Relaxed structures from a DFT study of the (21-32) twin boundary in hcp Ti

They can include metastable forms and reference structures, such as a clean host or a free molecule. Learned potentials proposed many of the starting structures, and made any amorphous part.

One form of the boundary (Ti56), relaxed in r2SCAN:
{"group": "P2_1/c", "cell": {"a": 7.483, "b": 24.866, "c": 5.489, "beta": 108.3}, "sites": [["Ti", "4e", 0.0071, 0.5992, 0.9782], ["Ti", "4e", 0.0352, 0.1794, 0.8758], ["Ti", "4e", 0.0898, 0.2075, 0.3864], ["Ti", "4e", 0.1032, 0.5768, 0.5163], ["Ti", "4e", 0.1525, 0.0067, 0.3826], ["Ti", "4e", 0.2237, 0.031, 0.9176], ["Ti", "4e", 0.2271, 0.7458, 0.5559], ["Ti", "4e", 0.2829, 0.6603, 0.3434], ["Ti", "4e", 0.2897, 0.117, 0.2677], ["Ti", "4e", 0.3459, 0.65, 0.9018], ["Ti", "4e", 0.3612, 0.1488, 0.8002], ["Ti", "4e", 0.3872, 0.5597, 0.2663], ["Ti", "4e", 0.4055, 0.2291, 0.2282], ["Ti", "4e", 0.4857, 0.5458, 0.8122]]}

One form of the boundary (Ti56), relaxed in r2SCAN:
{"group": "P2_1", "cell": {"a": 5.489, "b": 24.945, "c": 7.483, "beta": 108.3}, "sites": [["Ti", "2a", 0.0312, 0.0591, 0.6103], ["Ti", "2a", 0.0482, 0.3608, 0.3764], ["Ti", "2a", 0.0599, 0.7392, 0.549], ["Ti", "2a", 0.0868, 0.6566, 0.2844], ["Ti", "2a", 0.0884, 0.1099, 0.2761], ["Ti", "2a", 0.0969, 0.3152, 0.0648], ["Ti", "2a", 0.1051, 0.9564, 0.4627], ["Ti", "2a", 0.1362, 0.4661, 0.2472], ["Ti", "2a", 0.1725, 0.0069, 0.1334], ["Ti", "2a", 0.1863, 0.8486, 0.3477], ["Ti", "2a", 0.2012, 0.2086, 0.1696], ["Ti", "2a", 0.2033, 0.4252, 0.9146], ["Ti", "2a", 0.2312, 0.5704, 0.1102], ["Ti", "2a", 0.2432, 0.236, 0.8271], ["Ti", "2a", 0.2602, 0.8979, 0.0145], ["Ti", "2a", 0.2765, 0.7554, 0.206], ["Ti", "2a", 0.2939, 0.5292, 0.775], ["Ti", "2a", 0.3029, 0.1028, 0.9686], ["Ti", "2a", 0.3106, 0.6773, 0.9957], ["Ti", "2a", 0.3556, 0.3349, 0.7651], ["Ti", "2a", 0.3657, 0.1603, 0.605], ["Ti", "2a", 0.3807, 0.6417, 0.6652], ["Ti", "2a", 0.395, 0.7839, 0.8723], ["Ti", "2a", 0.4011, 0.9891, 0.8394], ["Ti", "2a", 0.4336, 0.4347, 0.6167], ["Ti", "2a", 0.4339, 0.2742, 0.4567], ["Ti", "2a", 0.4873, 0.0461, 0.518], ["Ti", "2a", 0.4901, 0.8839, 0.7135]]}

One form of the boundary (Ti118), relaxed in r2SCAN:
118
Lattice="10.9786 0 0 2.3492 7.1042 0 0 0 26.3566" pbc="T T T"
Ti 4.36 1.245 0.432
Ti 9.869 1.299 0.449
Ti 6.434 3.274 0.638
Ti 11.942 3.308 0.665
Ti 3.7 3.92 1.226
Ti 9.188 3.928 1.242
Ti 5.615 5.988 1.623
Ti 11.145 6.054 1.654
Ti 8.412 6.612 2.173
Ti 2.921 6.681 2.24
Ti 2.456 1.684 2.679
Ti 7.927 1.619 2.767
Ti 5.162 2.27 2.914
Ti 10.644 2.283 2.981
Ti 7.213 4.272 3.188
Ti 1.776 4.367 3.213
Ti 9.967 4.835 4.006
Ti 4.47 4.766 4.147
Ti 6.429 6.952 4.16
Ti 11.92 7.077 4.342
Ti 1.292 0.289 5.052
Ti 6.807 0.211 5.19
Ti 6.178 2.86 5.259
Ti 11.803 2.991 5.268
Ti 3.417 2.1 5.385
Ti 9.012 2.467 5.484
Ti 7.814 5.012 5.897
Ti 2.044 5.369 6.116
Ti 5.476 6.111 6.626
Ti 10.318 4.775 6.787
Ti 4.337 3.758 7.072
Ti 5.21 0.999 7.45
Ti 10.744 1.164 7.514
Ti 7.214 3.143 7.643
Ti 1.621 3.388 7.811
Ti 8.039 0.537 7.909
Ti 2.544 0.998 8.153
Ti 8.546 5.74 8.641
Ti 3.194 5.755 8.589
Ti 9.471 3.098 9.183
Ti 5.824 5.113 9.167
Ti 11.337 5.331 9.193
Ti 3.838 3.015 9.584
Ti 6.661 2.189 9.968
Ti 1.054 2.251 10.12
Ti 4.478 0.299 10.318
Ti 9.978 0.453 10.313
Ti 4.111 6.796 11.03
Ti 9.647 6.81 11.001
Ti 7.713 4.699 11.181
Ti 2.201 4.685 11.26
Ti 10.412 4.082 11.744
Ti 4.99 4.127 11.792
Ti 8.5 2.006 12.111
Ti 2.995 1.996 12.168
Ti 5.754 1.45 12.67
Ti 11.232 1.411 12.771
Ti 6.183 6.436 13.01
Ti 11.668 6.41 12.983
Ti 3.459 5.805 13.627
Ti 8.968 5.859 13.61
Ti 1.386 3.796 13.844
Ti 6.893 3.83 13.816
Ti 4.14 3.176 14.42
Ti 9.627 3.185 14.405
Ti 2.182 1.05 14.832
Ti 7.713 1.116 14.802
Ti 10.407 0.423 15.418
Ti 4.916 0.492 15.351
Ti 10.871 5.421 15.857
Ti 5.401 5.485 15.945
Ti 8.165 4.834 16.093
Ti 2.683 4.821 16.159
Ti 11.552 2.737 16.391
Ti 6.115 2.832 16.366
Ti 3.361 2.27 17.184
Ti 6.898 0.152 17.338
Ti 8.858 2.338 17.325
Ti 1.407 0.028 17.52
Ti 12.036 6.815 18.23
Ti 1.525 4.113 18.447
Ti 7.15 4.244 18.438
Ti 6.521 6.893 18.368
Ti 9.911 5.004 18.563
Ti 4.316 4.637 18.662
Ti 5.513 2.092 19.076
Ti 11.284 1.735 19.295
Ti 7.852 0.993 19.804
Ti 3.01 2.329 19.965
Ti 8.991 3.346 20.25
Ti 8.118 6.105 20.628
Ti 2.584 5.94 20.692
Ti 6.114 3.961 20.821
Ti 11.707 3.717 20.989
Ti 5.289 6.567 21.088
Ti 10.784 6.106 21.331
Ti 10.134 1.349 21.767
Ti 4.782 1.364 21.819
Ti 7.504 1.991 22.346
Ti 1.991 1.773 22.371
Ti 3.857 4.006 22.361
Ti 9.49 4.089 22.762
Ti 6.667 4.915 23.146
Ti 12.274 4.853 23.298
Ti 3.349 6.651 23.491
Ti 8.849 6.806 23.497
Ti 3.681 0.294 24.179
Ti 9.217 0.308 24.209
Ti 5.614 2.405 24.359
Ti 11.127 2.419 24.438
Ti 2.916 3.022 24.922
Ti 8.338 2.977 24.97
Ti 4.828 5.098 25.289
Ti 10.333 5.108 25.346
Ti 7.573 5.654 25.848
Ti 2.096 5.693 25.95
Ti 1.66 0.694 26.162
Ti 7.145 0.668 26.189

One form of the boundary (Ti56), relaxed in r2SCAN:
{"group": "P2_1/c", "cell": {"a": 7.483, "b": 24.868, "c": 5.489, "beta": 108.3}, "sites": [["Ti", "4e", 0.0143, 0.0458, 0.6877], ["Ti", "4e", 0.0946, 0.7291, 0.2717], ["Ti", "4e", 0.1127, 0.0597, 0.2336], ["Ti", "4e", 0.1388, 0.6487, 0.6995], ["Ti", "4e", 0.1539, 0.15, 0.5983], ["Ti", "4e", 0.2105, 0.617, 0.2321], ["Ti", "4e", 0.2171, 0.1603, 0.1566], ["Ti", "4e", 0.2728, 0.2459, 0.9443], ["Ti", "4e", 0.2762, 0.531, 0.5824], ["Ti", "4e", 0.3476, 0.5067, 0.1174], ["Ti", "4e", 0.3969, 0.0768, 0.9838], ["Ti", "4e", 0.4104, 0.7075, 0.1139], ["Ti", "4e", 0.465, 0.6794, 0.6244], ["Ti", "4e", 0.4928, 0.0992, 0.5219]]}

One form of the boundary (Ti60), relaxed in r2SCAN:
60
Lattice="5.4893 0 0 2.3492 7.1042 0 0 0 26.7698" pbc="T T T"
Ti 2.955 3.744 0.161
Ti 5.661 4.323 0.84
Ti 2.158 6.403 0.972
Ti 4.887 6.984 1.546
Ti 4.526 1.959 1.921
Ti 1.796 2.533 2.502
Ti 3.51 4.65 3.014
Ti 6.286 5.563 3.294
Ti 0.7 0.126 3.579
Ti 3.459 1.158 4.428
Ti 5.484 3.35 4.466
Ti 0.968 1.312 5.804
Ti 2.672 3.642 5.804
Ti 4.565 5.86 5.804
Ti 7.153 6.138 5.804
Ti 5.484 3.35 7.142
Ti 3.459 1.158 7.18
Ti 0.7 0.126 8.029
Ti 6.286 5.563 8.314
Ti 3.51 4.65 8.593
Ti 1.796 2.533 9.106
Ti 4.526 1.959 9.687
Ti 4.887 6.984 10.062
Ti 2.158 6.403 10.636
Ti 5.661 4.323 10.768
Ti 2.955 3.744 11.447
Ti 0.984 1.704 11.777
Ti 3.729 1.044 12.325
Ti 4.109 6.06 12.667
Ti 6.854 5.4 13.216
Ti 4.884 3.36 13.546
Ti 2.178 2.781 14.225
Ti 5.68 0.701 14.356
Ti 2.951 0.12 14.931
Ti 3.312 5.145 15.306
Ti 6.043 4.571 15.887
Ti 4.329 2.454 16.399
Ti 1.553 1.542 16.679
Ti 7.139 6.978 16.964
Ti 4.379 5.946 17.813
Ti 2.355 3.755 17.851
Ti 0.686 0.966 19.189
Ti 3.273 1.244 19.189
Ti 5.167 3.462 19.189
Ti 6.87 5.792 19.189
Ti 2.355 3.755 20.527
Ti 4.379 5.946 20.565
Ti 7.139 6.978 21.414
Ti 1.553 1.542 21.699
Ti 4.329 2.454 21.978
Ti 6.043 4.571 22.49
Ti 3.312 5.145 23.072
Ti 2.951 0.12 23.447
Ti 5.68 0.701 24.021
Ti 2.178 2.781 24.153
Ti 4.884 3.36 24.832
Ti 6.854 5.4 25.162
Ti 4.109 6.06 25.71
Ti 3.729 1.044 26.052
Ti 0.984 1.704 26.601

One form of the boundary (Ti64), relaxed in r2SCAN:
64
Lattice="5.4893 0 0 2.3492 7.1042 0 0 0 28.4311" pbc="T T T"
Ti 2.35 1.585 0.113
Ti 4.338 3.715 0.472
Ti 1.585 4.256 1.035
Ti 3.475 6.328 1.512
Ti 6.217 7.074 1.809
Ti 5.933 1.962 2.222
Ti 3.203 2.651 2.784
Ti 5.323 4.752 3.192
Ti 2.55 5.24 4.046
Ti 1.992 0.223 4.052
Ti 4.566 0.66 4.294
Ti 1.356 2.933 4.78
Ti 4.175 3.317 5.469
Ti 5.772 5.558 6.004
Ti 0.377 1.062 6.428
Ti 3.122 1.062 6.638
Ti 3.027 5.558 7.062
Ti 1.431 3.317 7.597
Ti 4.101 2.933 8.285
Ti 1.821 0.66 8.772
Ti 4.737 0.223 9.014
Ti 5.295 5.24 9.019
Ti 2.579 4.752 9.873
Ti 5.948 2.651 10.281
Ti 3.189 1.962 10.844
Ti 3.472 7.074 11.257
Ti 6.219 6.328 11.554
Ti 4.329 4.256 12.031
Ti 1.593 3.715 12.593
Ti 5.094 1.585 12.953
Ti 2.382 1.046 13.531
Ti 2.711 6.058 13.75
Ti 5.489 5.519 14.328
Ti 3.501 3.389 14.688
Ti 6.254 2.848 15.25
Ti 4.364 0.777 15.727
Ti 1.622 0.03 16.024
Ti 1.905 5.143 16.438
Ti 4.636 4.453 17
Ti 2.515 2.352 17.408
Ti 5.288 1.864 18.262
Ti 5.847 6.881 18.268
Ti 3.273 6.444 18.51
Ti 6.482 4.171 18.996
Ti 3.663 3.787 19.684
Ti 2.067 1.546 20.22
Ti 7.461 6.042 20.643
Ti 4.716 6.042 20.854
Ti 4.811 1.546 21.277
Ti 6.408 3.787 21.812
Ti 3.737 4.171 22.501
Ti 6.017 6.444 22.987
Ti 2.544 1.864 23.235
Ti 3.102 6.881 23.229
Ti 5.26 2.352 24.089
Ti 1.891 4.453 24.497
Ti 4.65 5.143 25.059
Ti 4.366 0.03 25.473
Ti 1.619 0.777 25.769
Ti 3.509 2.848 26.246
Ti 6.245 3.389 26.809
Ti 2.744 5.519 27.168
Ti 5.456 6.058 27.747
Ti 5.127 1.046 27.966

The cleaved cell (Ti56, net moment 3.5 μB), relaxed in r2SCAN:
56
Lattice="5.4893 0 0 2.3492 7.1042 0 0 0 37.945" pbc="T T F"
Ti 3.561 3.805 6.991
Ti 1.235 1.989 7.228
Ti 4.063 1.248 7.833
Ti 4.415 6.323 8.118
Ti 7.245 5.593 8.521
Ti 5.326 3.533 8.945
Ti 2.572 2.955 9.462
Ti 0.663 0.878 9.765
Ti 3.416 0.213 10.364
Ti 3.675 5.361 10.609
Ti 6.44 4.673 11.192
Ti 4.501 2.627 11.597
Ti 1.718 1.953 12.155
Ti 7.688 6.954 12.588
Ti 4.959 6.335 12.942
Ti 2.899 4.329 13.193
Ti 3.774 1.604 14.141
Ti 5.653 3.79 14.056
Ti 1.06 1.134 14.908
Ti 4.028 5.53 15.389
Ti 6.795 6.35 15.372
Ti 2.333 3.37 15.889
Ti 4.742 2.314 16.635
Ti 5.766 4.744 17.266
Ti 2.575 0.31 17.369
Ti 2.982 4.918 17.877
Ti 5.287 0.231 18.196
Ti 1.557 2.562 18.585
Ti 4.412 3.06 19.298
Ti 6.482 5.201 19.766
Ti 3.797 6.061 20.115
Ti 3.427 0.88 20.434
Ti 0.662 1.484 21.081
Ti 2.603 3.629 21.344
Ti 5.32 4.126 22.008
Ti 7.289 6.24 22.256
Ti 4.542 6.827 22.783
Ti 4.154 1.798 23.095
Ti 1.408 2.439 23.714
Ti 3.381 4.497 24.047
Ti 6.129 5.129 24.627
Ti 0.264 0.094 24.909
Ti 2.992 0.683 25.457
Ti 4.922 2.77 25.789
Ti 2.175 3.383 26.382
Ti 4.154 5.448 26.684
Ti 6.874 6.123 27.286
Ti 1.078 0.987 27.589
Ti 3.834 1.665 28.184
Ti 5.754 3.751 28.495
Ti 3.021 4.334 28.987
Ti 4.932 6.373 29.381
Ti 7.58 7.094 29.818
Ti 1.753 2.031 30.101
Ti 4.419 2.771 30.712
Ti 6.739 4.591 30.954

The cleaved cell (Ti56, net moment 3.5 μB), relaxed in r2SCAN:
56
Lattice="5.4893 0 0 2.3492 7.1042 0 0 0 37.945" pbc="T T F"
Ti 2.79 6.563 6.994
Ti 5.933 4.75 7.221
Ti 3.276 3.998 7.848
Ti 1.272 1.962 8.134
Ti 4.11 1.232 8.57
Ti 4.551 6.306 8.978
Ti 7.271 5.709 9.43
Ti 5.351 3.606 9.75
Ti 2.605 2.948 10.388
Ti 0.576 0.974 10.672
Ti 3.368 0.326 11.301
Ti 3.692 5.387 11.534
Ti 6.427 4.735 12.083
Ti 4.524 2.673 12.528
Ti 1.749 2.024 13.059
Ti 7.701 7.021 13.442
Ti 4.969 6.387 13.852
Ti 2.889 4.398 14.098
Ti 3.772 1.659 15.049
Ti 5.648 3.853 14.976
Ti 1.056 1.204 15.802
Ti 4.034 5.602 16.293
Ti 6.799 6.408 16.284
Ti 2.337 3.442 16.785
Ti 4.74 2.371 17.539
Ti 5.756 4.805 18.172
Ti 2.573 0.375 18.268
Ti 2.97 4.977 18.78
Ti 5.282 0.295 19.111
Ti 1.558 2.625 19.491
Ti 4.409 3.117 20.205
Ti 6.47 5.265 20.67
Ti 3.784 6.103 21.025
Ti 3.395 0.938 21.334
Ti 0.633 1.534 21.977
Ti 2.575 3.671 22.242
Ti 5.292 4.183 22.917
Ti 7.273 6.287 23.154
Ti 4.528 6.885 23.696
Ti 4.137 1.85 24.007
Ti 1.397 2.477 24.619
Ti 3.34 4.558 24.957
Ti 6.08 5.174 25.498
Ti 0.206 0.133 25.809
Ti 2.945 0.757 26.381
Ti 4.914 2.821 26.671
Ti 2.135 3.478 27.324
Ti 4.173 5.458 27.62
Ti 6.933 6.133 28.195
Ti 1.015 1.108 28.501
Ti 3.777 1.703 28.985
Ti 5.676 3.74 29.395
Ti 2.837 4.473 29.849
Ti 4.856 6.508 30.123
Ti 5.169 0.156 30.724
Ti 2.004 1.968 30.951
